Relaxed structures: Sb on amorphous HfSiO4

The learned potential PET-MAD made the oxide and the electrode by melting and quenching. DFT then relaxed the atoms toward forces of 0.1 eV/Å.

A periodic stack of oxide and electrode (Hf19O76Sb42Si19), relaxed in r2SCAN:
156
Lattice="10.5 0 0 0 10.5 0 0 0 27.6744" pbc="T T T"
Si 10.339 1.84 0.351
O 2.164 9.294 0.397
O 7.244 7.465 0.529
Hf 9.315 8.409 0.698
O 10.198 6.676 0.928
O 5.159 9.268 0.92
O 5.865 4.956 1.305
O 3.892 6.74 1.372
Hf 5.802 0.9 1.523
Si 6.48 8.533 1.5
O 7.513 9.819 1.533
O 3.642 0.982 1.773
O 10.47 1.638 1.938
O 3.265 4.15 1.877
O 10.265 9.621 1.948
Hf 1.712 0.002 1.975
O 8.685 4.781 2.03
Si 4.363 5.332 1.959
O 7.627 1.806 2.32
Si 9.689 6.01 2.317
Hf 7.086 3.774 2.607
O 5.391 2.518 2.764
O 8.818 7.382 2.756
Hf 8.97 0.492 3.022
O 6.34 7.995 3.017
Hf 3.454 2.543 3.051
O 2.392 9.073 3.116
O 0.297 5.744 3.425
O 4.703 5.44 3.54
O 1.844 1.204 3.694
Si 7.761 7.997 3.864
O 8.229 9.481 4.175
O 7.16 4.383 4.423
O 9.377 1.462 4.618
Si 2.632 8.647 4.656
O 3.931 7.67 4.813
Si 4.189 6.077 4.948
O 3.656 2.157 5.027
O 7.692 6.935 5.054
Si 2.476 1.069 5.245
O 1.35 7.841 5.22
O 2.804 5.337 5.345
Hf 0.921 5.923 5.297
O 2.943 10.029 5.475
O 10.117 4.068 5.569
Si 7.026 5.531 5.554
O 5.468 5.794 5.909
O 1.36 1.46 6.335
Hf 10.036 2.117 6.314
O 7.889 5.093 6.838
Si 9.475 4.729 6.991
O 10.389 6.05 7.038
Sb 6.377 8.916 7.458
O 9.663 3.428 7.908
Sb 8.104 0.624 8.086
Sb 3.856 2.385 8.744
Sb 4.452 5.234 8.845
Sb 10.201 9.119 8.784
Sb 3.921 9.579 8.801
Sb 2.323 7.129 8.922
Sb 6.653 2.97 9.018
Sb 7.863 7.417 9.41
Sb 1.162 3.747 10.552
Sb 4.407 9.605 11.615
Sb 10.404 9.563 11.616
Sb 3.403 2.005 11.749
Sb 7.376 9.224 11.664
Sb 6.84 2.309 11.803
Sb 2.296 7.591 11.838
Sb 9.911 1.937 11.864
Sb 3.851 5.05 11.992
Sb 10.099 5.697 11.964
Sb 6.857 5.331 12.126
Sb 7.15 8.202 14.417
Sb 10.3 1.826 14.758
Sb 2.918 4.642 14.784
Sb 10.206 4.971 14.829
Sb 7.353 0.698 14.914
Sb 7.123 4.497 14.91
Sb 10.067 8.199 14.932
Sb 2.397 0.347 15.148
Sb 3.109 7.696 15.146
Sb 4.714 2.259 15.24
Sb 5.296 8.569 17.135
Sb 6.042 5.486 17.485
Sb 1.826 6.8 17.694
Sb 7.234 0.252 17.787
Sb 9.259 2.531 17.756
Sb 9.719 8.597 17.791
Sb 8.966 5.602 17.918
Sb 1.643 0.337 17.963
Sb 2.029 3.398 18.012
Sb 5.229 2.608 18.079
Sb 3.31 8.709 19.158
Sb 10.324 3.966 19.926
O 6.167 6.369 20.275
O 7.086 9.136 20.664
O 4.682 0.37 21.052
Si 6.838 7.583 21.066
O 2.851 6.072 21.521
O 5.527 3.94 21.621
Hf 4.797 5.851 21.792
O 8.221 7.06 21.784
O 2.129 10.315 21.875
Si 3.492 0.641 22.07
O 8.25 3.467 22.101
O 9.836 9.226 22.116
O 0.311 6.785 22.166
O 5.614 7.809 22.183
Hf 6.145 10.015 22.175
O 6.893 1.43 22.391
Si 6.658 3.117 22.357
O 3.16 2.145 22.548
Si 1.604 5.863 22.513
Si 9.518 7.686 22.466
O 1.185 4.316 22.601
O 0.101 1.638 22.934
Hf 0.672 10.188 23.158
O 4.269 10.345 23.411
Hf 8.806 2.271 23.552
Hf 1.738 2.841 23.744
O 4.657 5.696 23.725
O 7.188 9.266 23.811
O 6.705 3.341 23.988
O 1.962 6.282 24.062
O 9.317 7.727 24.15
O 1.314 8.867 24.528
O 2.207 0.859 24.71
Si 3.796 0.355 24.895
O 9.823 3.343 24.873
Si 7.874 8.279 24.857
O 10.127 0.246 25.122
O 7.802 1.366 25.239
O 2.597 3.852 25.153
O 4.728 1.554 25.312
Hf 3.626 5.54 25.328
O 7.322 6.918 25.465
Hf 0.677 7.096 25.454
Hf 6.174 2.753 25.836
Si 8.763 0.307 25.989
O 3.559 9.696 26.005
O 10.03 5.622 26.056
Si 9.441 4.155 26.243
O 8.152 9.29 26.188
O 5.189 4.445 26.264
Hf 1.443 10.047 26.281
O 7.814 4.205 26.531
O 2.352 6.877 26.51
O 4.904 6.943 26.467
O 0.052 8.578 26.788
Hf 6.528 5.879 26.942
O 9.139 0.83 27.478
O 1.219 1.146 27.514
O 10.111 3.329 27.48
O 6.148 1.816 27.636
Hf 3.675 8.05 27.611

A periodic stack of oxide and electrode (Hf19O76Sb42Si19), relaxed in r2SCAN:
156
Lattice="10.5 0 0 0 10.5 0 0 0 27.6985" pbc="T T T"
O 5.025 0.528 0.317
O 8.761 0.7 0.301
O 1.283 4.156 0.288
O 2.459 10.097 0.32
O 3.752 4.99 0.505
O 1.598 7.212 0.494
O 3.236 2.329 0.833
O 7.389 8.511 0.891
Hf 5.585 9.141 0.912
Si 2.683 3.893 0.993
Hf 1.069 9.054 1.156
O 9.768 2.8 1.515
Hf 8.452 6.99 1.477
Si 9.504 1.224 1.626
O 5.742 3.507 1.84
O 0.34 0.395 2.028
Hf 4.894 1.805 1.981
O 9.454 5.194 1.955
O 6.809 6.004 2.08
O 6.215 0.249 2.474
O 9.895 8.17 2.486
O 4.593 8.396 2.475
O 2.649 3.987 2.603
Si 6.302 4.683 2.843
O 8.61 1.151 3
O 2.296 9.537 3.095
Hf 9.452 3.809 3.409
Si 7.388 0.217 3.586
O 7.526 3.921 3.567
Si 3.605 8.687 3.667
O 7.877 9.184 3.812
O 4.25 1.745 3.858
O 0.935 2.526 3.999
Si 1.864 3.908 3.979
O 0.735 5.077 4.037
O 5.155 5.055 3.956
Si 9.39 8.602 3.989
Hf 1.203 0.465 4.06
O 2.977 7.413 4.462
O 10.264 9.8 4.612
O 4.332 9.587 4.828
O 9.366 7.262 4.88
O 6.94 0.91 4.959
O 2.94 4.039 5.16
O 9.391 4.142 5.417
Si 4.451 4.672 5.361
Hf 5.239 1.643 5.558
O 2.144 0.143 5.742
Hf 10.287 5.79 5.788
O 5.287 3.52 6.117
Si 2.977 7.046 6.063
Si 3.495 9.891 6.224
O 4.211 5.999 6.279
O 1.558 6.418 6.469
O 3.243 8.436 6.903
O 4.421 0.481 6.957
Sb 7.336 8.452 7.26
Sb 9.623 10.076 7.809
Sb 8.311 5.949 8.199
Sb 7.549 1.53 8.304
Sb 1.034 3.375 8.718
Sb 1.99 6.077 9.641
Sb 6.53 9.658 9.72
Sb 5.946 5.381 10.018
Sb 3.213 2.112 10.139
Sb 2.694 9.625 10.136
Sb 9.353 2.356 10.386
Sb 9.761 6.587 10.532
Sb 9.36 9.561 10.664
Sb 7.893 4.368 11.897
Sb 1.38 1.023 12.076
Sb 2.912 5.012 12.106
Sb 6.03 1.827 12.194
Sb 4.517 9.399 12.353
Sb 5.204 6.579 12.646
Sb 7.872 0.153 13.701
Sb 2.366 9.863 14.235
Sb 4.549 3.094 14.268
Sb 9.59 2.299 14.438
Sb 9.917 7.313 14.431
Sb 1.407 5.259 14.806
Sb 7.426 6.231 15.641
Sb 7.15 3.28 15.688
Sb 3.528 7.041 15.794
Sb 6.166 9.646 15.787
Sb 3.871 0.966 16.069
Sb 10.068 8.416 17.09
Sb 10.165 1.538 17.162
Sb 0.185 4.456 17.37
Sb 4.697 4.955 17.373
Sb 2.452 8.489 18.062
Sb 8.555 6.215 18.316
Sb 7.661 2.362 18.428
Sb 7.259 9.998 18.461
Sb 2.523 3.883 18.873
Sb 5.287 6.452 19.814
Sb 4.925 9.252 19.855
Sb 2.419 6.42 20.059
O 0.171 1.164 20.775
O 0.949 9.034 20.928
O 10.164 3.831 21.177
O 4.686 3.043 21.45
O 7.643 4.698 21.535
O 9.711 6.44 21.488
Si 0.341 10.322 21.67
Si 0.349 2.486 21.764
O 1.986 2.688 21.835
Si 9.182 4.955 21.893
O 9.445 9.549 22.194
Si 3.51 2.396 22.356
Hf 5.867 4.388 22.38
Hf 0.451 7.68 22.396
O 3.72 0.815 22.609
O 4.673 5.843 22.883
O 2.426 8.223 22.98
O 1.185 0.081 23.074
O 10.051 1.982 23.084
O 1.28 5.961 23.422
O 9.412 4.85 23.508
O 3.761 3.218 23.762
O 6.891 0.103 23.857
Hf 3.227 6.637 23.923
Hf 8.497 9.398 23.909
Hf 3.12 9.931 23.859
O 6.622 3.973 24.122
O 7.258 7.852 24.056
O 1.11 3.502 24.248
Si 0.34 4.881 24.263
O 10.099 8.04 24.335
O 4.554 8.232 24.447
Hf 0.617 1.609 24.757
Si 6.03 7.876 25.116
Si 6.215 0.248 25.305
O 9.36 0.204 25.288
O 4.604 0.45 25.272
Si 3.463 3.545 25.327
O 2.042 0.132 25.374
O 3.251 5.169 25.449
O 2.163 7.448 25.632
O 0.102 5.362 25.793
O 5.953 6.42 25.843
O 2.393 2.495 25.967
Hf 6.385 4.446 25.965
O 6.424 9.245 26.035
O 7.129 1.348 26.122
O 4.807 3.24 26.204
Hf 0.219 7.468 26.214
O 9.854 2.386 26.287
Si 8.727 1.198 26.451
Hf 3.329 0.911 26.906
O 7.917 4.074 27.07
Hf 3.204 6.609 27.212
O 10.385 9.044 27.326
O 9.298 6.497 27.47
O 4.491 7.992 27.465
Hf 9.805 4.414 27.672

A periodic stack of oxide and electrode (Hf19O76Sb42Si19), relaxed in r2SCAN:
156
Lattice="10.5 0 0 0 10.5 0 0 0 27.433" pbc="T T T"
O 5.735 9.726 0.034
Hf 1.341 2.31 0.235
O 3.341 5.586 0.446
O 9.934 2.089 0.536
Hf 10.293 6.551 0.638
Si 2.225 9.197 0.772
O 1.255 7.922 0.873
O 8.214 9.975 0.999
O 5.501 7.326 1.188
O 1.418 0.031 1.407
Si 5.207 8.911 1.351
O 8.847 7.359 1.535
O 3.618 9.072 1.623
O 2.308 2.721 1.933
O 7.775 3.081 1.943
O 0.353 5.187 1.963
Hf 4.427 5.929 1.971
O 4.902 3.754 2.059
O 6.114 9.4 2.601
Si 3.672 2.727 2.719
Si 6.457 3.704 2.654
Hf 8.303 8.88 2.708
O 4.465 1.35 2.852
O 6.545 5.318 2.936
Si 0.758 10.497 2.973
O 10.17 9.336 3.126
O 0.031 1.4 3.302
O 3.307 6.618 3.394
Si 0.095 5.26 3.542
Hf 8.752 2.056 3.746
O 7.805 0.346 3.817
O 9.002 5.08 3.849
Hf 5.721 0.402 4.029
O 6.523 2.817 3.999
O 2.012 10.26 3.96
O 3.438 3.501 4.132
O 0.73 6.629 4.147
O 7.702 7.449 4.104
Si 7.597 5.874 4.189
O 0.805 4.016 4.324
Si 2.277 6.778 4.649
O 4.485 9.556 4.683
Si 2.216 3.974 5.132
Si 2.946 9.658 5.139
O 6.993 5.111 5.48
O 2.437 8.144 5.477
O 8.567 2.496 5.61
O 2.555 5.492 5.618
O 5.497 1.464 5.81
Hf 6.754 3.191 6.088
O 2.918 0.156 6.406
O 2.231 2.953 6.351
Hf 3.788 1.886 6.874
O 4.977 3.664 7.048
Sb 6.268 9.42 7.755
Sb 10.215 9.434 7.841
Sb 5.016 5.495 8.048
Sb 7.766 5.03 8.807
Sb 7.328 1.512 8.871
Sb 1.435 7.366 8.959
Sb 0.042 1.511 9.084
Sb 3.763 9.11 9.341
Sb 8.117 8.058 9.371
Sb 3.115 1.569 9.616
Sb 3.019 4.659 9.94
Sb 5.026 7.526 11.364
Sb 6.264 2.042 11.566
Sb 0.425 7.938 11.592
Sb 7.474 4.737 11.668
Sb 10.457 4.332 11.759
Sb 10.253 1.297 11.915
Sb 6.998 9.519 11.958
Sb 3.893 3.978 12.549
Sb 2.52 1.235 12.647
Sb 2.721 7.111 13.042
Sb 7.87 7.626 13.921
Sb 1.034 4.721 14.479
Sb 9.966 9.157 14.97
Sb 3.36 9.303 14.966
Sb 9.04 1.432 15.305
Sb 1.393 1.963 15.267
Sb 5.54 4.422 15.707
Sb 5.601 7.564 15.664
Sb 5.255 1.346 15.9
Sb 9.142 5.17 15.97
Sb 2.978 4.867 17.1
Sb 9.974 7.788 17.476
Sb 2.358 8.913 17.665
Sb 3.115 2 17.984
Sb 9.452 1.178 18.108
Sb 6.591 0.628 18.323
Sb 6.652 4.654 18.425
Sb 6.504 7.941 18.352
Sb 9.499 4.056 18.577
Sb 3.809 6.887 19
Sb 5.331 2.62 19.889
O 1.598 5.26 20.622
O 0.904 8.245 20.624
Si 0.992 6.682 21.118
O 3.716 0.253 21.232
O 9.928 6.33 21.307
O 9.107 9.57 21.261
O 6.473 9.931 21.26
O 1.051 0.142 21.581
O 2.278 2.537 21.653
Si 0.169 9.284 21.687
O 6.778 4.8 21.832
Si 2.407 0.954 21.934
Si 4.946 9.892 21.898
O 4.557 8.343 21.959
Si 7.731 9.182 22.014
O 7.519 7.583 22.239
Hf 8.405 5.706 22.331
Hf 1.996 4.392 22.452
O 1.979 6.812 22.468
O 3.835 5.071 22.593
O 9.214 3.967 23.05
O 8.426 1.302 23.214
O 0.054 8.613 23.165
Hf 5.561 4.354 23.319
O 5.115 0.084 23.357
Hf 3.983 7.159 23.439
O 2.605 0.845 23.607
O 7.557 9.521 23.625
O 0.352 2.108 23.681
Si 9.286 2.508 23.728
O 6.457 2.76 23.922
O 0.699 5.346 23.878
O 5.75 6.223 24.004
O 2.659 8.716 24.047
Hf 6.759 0.899 24.311
O 2.468 3.391 24.334
Hf 1.117 7.385 24.345
O 8.402 6.158 24.351
Si 1.738 1.957 24.481
Hf 7.037 7.76 24.543
O 5.109 8.47 24.843
O 2.869 6.378 25.013
Hf 3.776 9.986 25.115
O 9.013 2.965 25.313
Hf 9.785 4.945 25.274
O 4.783 4.085 25.376
O 4.897 1.244 25.568
O 1.615 1.308 25.926
O 0.058 6.758 25.991
Hf 2.93 4.727 26.146
O 7.589 0.655 26.153
O 7.679 8.488 26.229
Si 4.93 2.708 26.31
O 1.048 4.068 26.593
O 2.737 9.494 26.706
O 3.495 2.867 27.066
O 6.289 2.885 27.145
Si 7.365 9.835 27.099
O 8.949 4.848 27.155
Hf 8.313 2.93 27.294

A periodic stack of oxide and electrode (Hf19O76Sb42Si19), relaxed in r2SCAN:
156
Lattice="10.5 0 0 0 10.5 0 0 0 27.2564" pbc="T T T"
O 8.875 2.708 0.043
O 3.463 3.83 0.183
Si 10.412 2.337 0.306
O 0 0.709 0.465
O 9.361 7.292 0.518
O 3.015 0.252 0.611
O 6.216 3.025 0.679
Hf 4.505 2.051 0.758
O 1.317 5.337 0.783
Si 7.74 3.333 1.015
O 8.045 4.887 1.165
Hf 0.584 7.081 1.314
O 6.489 7.91 1.285
O 8.892 9.579 1.603
O 0.445 2.922 1.738
O 3.465 6.011 1.843
O 1.092 9.261 1.807
Si 10.259 10.331 1.804
Si 2.674 9.915 1.974
O 5.744 0.774 2.075
Hf 2.34 4.049 2.105
Hf 8.037 6.614 2.102
O 3.822 8.831 2.116
O 3.336 2.422 2.303
O 8.041 2.445 2.461
O 9.904 6.558 2.926
Si 6.708 1.589 3.111
O 10.271 0.684 3.172
Hf 5.525 8.836 3.199
O 2.472 0.189 3.394
Si 3.468 6.318 3.466
O 0.97 4.357 3.646
O 7.204 5.545 3.58
O 7.514 8.144 3.648
Hf 10.104 2.87 3.65
O 1.96 6.927 3.754
O 3.398 4.733 3.931
O 4.744 7.169 3.924
O 5.984 2.705 3.99
O 7.357 0.425 4.056
O 4.705 9.934 4.607
O 9.205 4.314 4.737
Si 3.375 0.314 4.814
Hf 0.368 6.11 4.797
O 9.976 8.711 4.807
Hf 0.411 0.066 5.048
O 0.895 2.12 4.95
Si 7.839 5.191 4.99
Si 8.428 8.215 4.996
O 3.73 1.826 5.252
Hf 2.432 3.599 5.492
O 8.652 6.632 5.51
Si 7.673 0.35 5.687
O 9.236 0.792 5.842
O 2.22 10.245 5.81
Hf 5.576 2.945 5.906
O 6.869 4.489 6.037
O 7.63 9.227 5.992
O 1.168 4.952 6.133
O 6.638 1.296 6.451
O 4.03 4.026 6.508
Sb 1.781 7.66 7.33
Sb 4.603 7.553 7.679
Sb 2.005 2.258 8.418
Sb 8.967 3.132 8.458
Sb 8.783 7.221 9.069
Sb 8.686 0.286 9.168
Sb 4.749 2.392 9.3
Sb 4.606 9.816 9.479
Sb 1.456 10.016 9.477
Sb 4.727 5.47 9.674
Sb 1.097 6.534 9.821
Sb 0.614 3.692 10.338
Sb 7.621 4.862 10.302
Sb 8.273 8.275 11.742
Sb 8.924 0.569 11.93
Sb 3.939 2.73 12.129
Sb 4.25 9.228 12.241
Sb 4.318 6.083 12.526
Sb 1.415 10.337 12.614
Sb 5.975 1.014 13.044
Sb 0.165 7.711 13.218
Sb 7.063 6.156 13.798
Sb 10.453 3.373 14.456
Sb 7.553 3.261 14.844
Sb 8.466 8.579 15.024
Sb 4.657 0.53 15.529
Sb 3.857 3.42 15.531
Sb 2.996 8.391 15.85
Sb 0.93 5.649 16.037
Sb 0.516 1.092 16.101
Sb 5.051 6.334 16.219
Sb 6.56 2 17.259
Sb 9.461 7.36 17.389
Sb 2.658 2.088 17.832
Sb 7.634 5.194 17.959
Sb 6.058 8.609 18.105
Sb 9.19 1.02 18.24
Sb 1.354 4.496 18.643
Sb 3.183 8.859 18.648
Sb 4.003 6.105 19.02
Sb 9.338 3.525 19.579
Sb 6.592 6.718 20.163
O 10.238 8.575 20.294
O 6.377 1.567 20.885
O 7.94 9.979 20.858
O 4.463 3.416 20.966
Si 9.429 9.625 21.265
O 0.162 6.145 21.588
Si 0.306 7.714 21.592
Si 6.766 0.228 21.695
Si 5.801 2.869 21.672
O 1.399 3.55 21.689
O 5.495 9.706 21.772
O 10.348 0.281 21.864
O 6.984 3.929 21.976
O 1.583 8.459 22.186
O 2.793 0.967 22.315
Hf 3.109 2.916 22.384
O 9.469 8.399 22.504
O 2.922 5.392 22.738
Hf 0.884 4.914 23.004
O 4.293 7.684 23.021
Hf 1.422 10.346 23
O 7.264 0.57 23.188
O 5.201 2.463 23.183
Si 5.384 8.869 23.16
O 6.824 8.245 23.491
Si 3.953 6.226 23.623
Hf 6.966 4.464 23.873
O 10.317 3.586 24.089
O 5.256 5.427 24.074
O 8.402 5.755 24.101
Hf 8.539 7.674 24.221
O 2.313 3.395 24.267
O 4.885 9.943 24.31
O 0.595 6.762 24.377
O 0.975 1.076 24.524
Hf 6.303 1.25 24.809
Si 0.943 2.663 24.799
O 2.138 9.098 24.802
O 7.108 2.99 25.105
O 3.103 6.555 25.056
Si 1.712 7.551 25.197
O 9.522 8.933 25.439
Hf 3.636 10.018 25.937
O 4.553 1.302 26.069
O 7.182 7.767 26.092
O 7.238 0.188 26.222
O 0.89 2.835 26.42
O 4.684 8.616 26.709
O 1.785 7.53 26.841
Hf 8.345 9.256 26.911
O 5.234 6.104 26.977
Si 5.87 7.562 27.038
Hf 3.3 5.739 27.073

A periodic stack of oxide and electrode (Hf19O76Sb42Si19), relaxed in r2SCAN:
156
Lattice="10.5 0 0 0 10.5 0 0 0 28.4043" pbc="T T T"
Hf 8.099 5.99 0.208
O 1.174 9.849 0.183
O 10.061 2.785 0.276
O 6.676 4.67 0.544
O 4.144 8.275 0.46
Si 5.42 3.711 0.843
O 3.981 4.58 0.99
O 9.158 0.02 1.26
Hf 0.665 6.625 1.541
O 2.788 6.552 1.749
O 7.297 7.278 1.683
Hf 7.575 9.263 1.842
Si 1.449 9.874 1.787
Hf 9.704 1.883 1.917
O 9.44 5.704 1.999
Si 4.348 8.939 1.996
O 5.725 9.829 1.959
O 2.989 9.795 2.207
O 5.532 2.985 2.263
O 1.449 4.527 2.318
Si 3.003 5.026 2.292
O 0.568 8.59 2.297
O 0.883 0.766 2.458
O 7.886 2.017 2.565
O 4.535 7.897 3.186
Si 6.782 2.933 3.316
O 8.58 8.563 3.519
O 7.327 4.441 3.557
Hf 7.722 6.379 3.597
O 10.327 2.784 3.72
O 3.758 4.771 3.663
O 1.016 6.634 3.655
Hf 0.217 4.813 4.058
O 2.971 1.894 4.319
Hf 10.355 8.122 4.367
Hf 1.168 1.401 4.455
O 6.301 2.182 4.648
O 1.198 9.785 4.59
O 9.353 6.204 4.758
O 6.517 7.018 4.936
O 4.339 10.008 5.145
Hf 4.777 7.807 5.182
O 1.671 4.439 5.288
Si 3.281 4.823 5.262
Hf 4.556 1.844 5.474
O 3.546 6.345 5.7
O 4.127 3.702 6.039
O 0.689 0.913 6.345
O 10.454 8.632 6.338
Si 1.045 9.824 6.285
Si 4.047 9.904 6.775
O 2.455 9.505 6.99
O 4.901 8.58 7.086
O 4.381 0.92 7.234
Sb 10.227 4.322 8.414
Sb 6.281 5.696 8.434
Sb 0.42 6.991 9.34
Sb 2.144 3.077 9.461
Sb 3.725 6.769 9.56
Sb 8.214 0.992 9.688
Sb 7.956 7.612 9.668
Sb 1.258 0.2 9.768
Sb 5.941 3.15 9.985
Sb 4.083 9.734 9.982
Sb 8.854 3.631 10.793
Sb 1.283 3.413 12.179
Sb 1.065 6.415 12.156
Sb 7.419 6.548 12.258
Sb 4.101 6.523 12.446
Sb 0.689 10.071 12.547
Sb 8.462 0.822 12.553
Sb 4.426 3.479 12.573
Sb 3.939 10.264 12.735
Sb 6.63 9.234 13.097
Sb 9.544 6.926 14.181
Sb 1.141 1.213 15.207
Sb 5.898 3.709 15.198
Sb 9.125 4.148 15.238
Sb 1.962 4.246 15.57
Sb 4.841 6.365 15.769
Sb 7.022 8.521 15.824
Sb 2.58 9.271 15.827
Sb 8.907 0.918 16.157
Sb 5.098 0.155 16.365
Sb 1.049 6.768 17.459
Sb 8.842 5.671 17.71
Sb 1.859 2.716 18.038
Sb 4.914 3.078 18.129
Sb 1.139 9.609 18.331
Sb 5.46 5.971 18.535
Sb 5.573 9.569 19.021
Sb 8.97 1.362 19.069
Sb 10.101 3.921 19.507
Sb 2.76 6.277 19.629
Sb 6.31 1.673 20.169
Sb 3.078 9.031 20.359
O 9.95 9.334 21.033
O 7.835 7.418 21.274
O 5.123 5.862 21.409
O 1.522 1.273 21.741
Si 9.131 8.207 21.835
O 3.194 3.358 22.044
Hf 10.274 0.497 22.147
O 7.825 4.434 22.386
Hf 6.809 6.102 22.383
O 10.158 7.08 22.354
O 9.286 2.165 22.534
Hf 3.614 5.2 22.492
Si 2.682 1.946 22.634
O 3.98 0.989 22.823
O 10.441 4.53 22.987
O 2.025 6.187 23.01
Si 9.075 3.665 23.062
O 8.605 9.206 23.081
Si 0.448 6.051 23.293
O 6.045 9.327 23.671
O 5.122 5.741 23.902
O 0.315 10.425 23.932
O 7.408 7.075 24.019
Si 7.462 8.663 24.103
Hf 5.298 0.54 24.154
O 2.106 2.165 24.163
O 6.804 1.749 24.251
O 8.666 3.579 24.687
O 3.412 4.277 24.761
O 0.179 6.376 24.844
Si 7.282 2.879 25.295
Si 4.846 4.956 25.294
Si 2.304 3.207 25.367
O 6.043 3.899 25.488
Si 0.693 10.238 25.458
O 7.776 9.119 25.643
O 2.282 10.192 25.705
O 0.896 3.791 25.815
O 4.741 0.892 26.029
O 0.083 8.826 26.14
O 10.341 0.747 26.489
O 5.333 8.838 26.56
O 7.901 2.444 26.709
O 2.969 2.664 26.733
O 4.52 5.658 26.693
Hf 0.454 6.834 26.683
Hf 9.752 3.257 26.81
O 2.445 7.681 26.862
Si 6.876 8.543 26.889
Hf 3.519 9.479 27.088
O 7.161 6.999 27.219
Si 4.159 1.742 27.303
O 9.427 5.2 27.262
Hf 9.775 9.756 27.832
O 5.23 2.682 28.036
Hf 3.421 6.464 28.129
O 7.635 9.35 28.125
O 1.468 5.82 28.166
O 3.637 0.571 28.26
O 9.9 7.61 28.372

A periodic stack of oxide and electrode (Hf19O76Sb42Si19), relaxed in r2SCAN:
156
Lattice="10.5 0 0 0 10.5 0 0 0 27.289" pbc="T T T"
O 5.422 4.065 0.128
Si 3.837 4.411 0.235
O 7.443 5.63 0.183
Si 6.599 7.03 0.242
O 3.488 8.659 0.227
Si 7.039 4.061 0.296
Si 3.024 10.209 0.286
O 3.381 5.971 0.464
O 7.568 8.217 0.695
O 0.253 6.401 0.755
Si 10.468 0.037 0.916
O 6.829 0.48 0.938
O 4.06 0.619 1.147
O 1.625 10.491 1.147
Si 3.841 7.372 1.202
O 5.429 7.081 1.385
O 3.353 3.619 1.585
O 10.257 1.443 1.709
O 7.687 3.509 1.659
O 9.727 9.398 1.739
Si 5.492 0.678 1.905
O 0.571 3.631 2.192
Hf 7.806 9.429 2.217
Hf 0.529 5.6 2.513
O 3.092 7.719 2.567
O 5.532 1.97 2.826
Hf 9.149 2.874 2.76
O 5.674 9.848 2.846
Hf 1.519 1.691 2.879
Si 3.422 4.119 3.128
O 8.312 0.8 3.286
O 2.396 5.34 3.321
O 9.414 4.865 3.617
O 4.861 4.413 3.777
O 1.749 0.096 3.942
O 2.987 2.733 3.908
O 0.594 7.107 3.92
O 7.515 8.36 3.875
O 0.155 2.224 4.311
O 5.052 7.255 4.419
Hf 2.917 7.226 4.532
O 8.006 2.906 4.589
Hf 5.033 2.307 4.737
Si 7.959 1.256 4.802
Hf 5.41 9.346 4.867
O 6.486 0.778 5.205
O 4.057 0.669 5.386
Si 0.107 7.419 5.447
Si 7.739 7.809 5.392
Hf 8.95 4.678 5.527
Hf 5.279 5.532 5.557
O 7.479 6.174 5.556
O 3.681 8.788 5.639
O 9.251 8.242 5.739
O 3.369 5.779 5.779
Hf 2.278 10.264 5.79
O 9.085 0.866 5.891
Si 10.369 1.898 5.928
O 1.373 8.312 5.904
O 5.675 3.608 6.054
O 10.329 5.968 6.112
O 6.66 8.629 6.259
O 1.133 1.194 6.585
O 9.874 3.283 6.582
Sb 5.587 5.674 8.64
Sb 3.023 4.455 8.719
Sb 7.455 10.252 8.792
Sb 3.123 10.319 8.933
Sb 0.844 7.028 9.032
Sb 4.935 2.092 9.063
Sb 5.259 8.456 9.478
Sb 10.444 1.513 9.83
Sb 9.97 4.633 9.784
Sb 9.66 9.042 10.054
Sb 8.025 1.216 11.463
Sb 2.271 4.504 11.5
Sb 2.083 0.449 11.598
Sb 2.162 7.518 11.673
Sb 4.884 1.734 11.93
Sb 8.223 4.568 11.998
Sb 5.225 4.847 12.034
Sb 5.127 8.253 12.29
Sb 8.172 7.441 12.619
Sb 0.346 7.822 13.878
Sb 9.447 0.909 14.149
Sb 4.753 5.691 14.787
Sb 0.987 5.16 14.867
Sb 2.704 1.88 15.091
Sb 8.651 3.934 15.051
Sb 7.068 10.364 15.335
Sb 7.443 6.726 15.393
Sb 5.431 2.848 15.495
Sb 3.674 9.581 15.672
Sb 0.028 0.703 16.956
Sb 1.341 8.702 17.265
Sb 0.383 5.664 17.633
Sb 1.762 2.901 17.749
Sb 8.114 3.315 17.998
Sb 4.637 6.007 18.018
Sb 7.958 0.437 18.083
Sb 5.203 3.139 18.371
Sb 4.67 10.369 18.356
Sb 5.936 8.004 19.547
Sb 2.424 5.589 19.737
Sb 2.117 10.014 19.723
O 9.71 4.499 20.434
O 9.365 7.166 20.801
O 10.319 1.514 20.963
Sb 3.496 7.884 21.054
O 2.386 2.45 21.161
Si 8.857 5.628 21.2
Hf 0.543 3.303 21.346
O 7.265 5.445 21.271
O 7.959 0.828 21.94
O 4.17 4.258 21.987
Si 9.465 1.265 22.313
Si 9.936 7.386 22.339
O 6.315 2.85 22.385
Si 3.135 3.129 22.417
O 0.995 7.657 22.526
Hf 5.99 4.793 22.67
O 9.545 5.803 22.734
Si 6.778 1.419 22.893
O 9.573 2.874 22.875
O 1.74 3.957 22.996
O 5.6 0.347 23.061
O 9.08 8.465 23.16
O 10.132 0.361 23.44
O 3.511 2.163 23.667
O 2.259 10.021 23.741
O 6.714 7.81 23.785
O 4.833 6.046 23.887
Hf 2.232 7.967 24.055
O 7.299 4.703 24.188
Hf 4.077 0.322 24.337
O 7.602 1.746 24.328
Si 8.105 8.323 24.448
O 4.215 8.539 24.521
Si 5.381 7.373 24.592
Hf 8.701 3.577 24.678
Hf 0.767 0.26 25.025
Hf 1.547 4.021 25.014
O 1.722 6.183 25.015
O 0.661 2.267 25.18
O 7.808 9.683 25.254
O 0.859 8.561 25.434
O 10.175 4.735 25.54
O 8.786 7.269 25.466
O 5.373 0.71 25.824
O 2.705 0.293 26.112
Hf 7.222 0.804 26.139
Hf 0.05 6.74 26.119
O 5.807 7.236 26.146
O 3.031 3.84 26.275
O 7.718 3.026 26.479
O 10.005 0.199 26.685
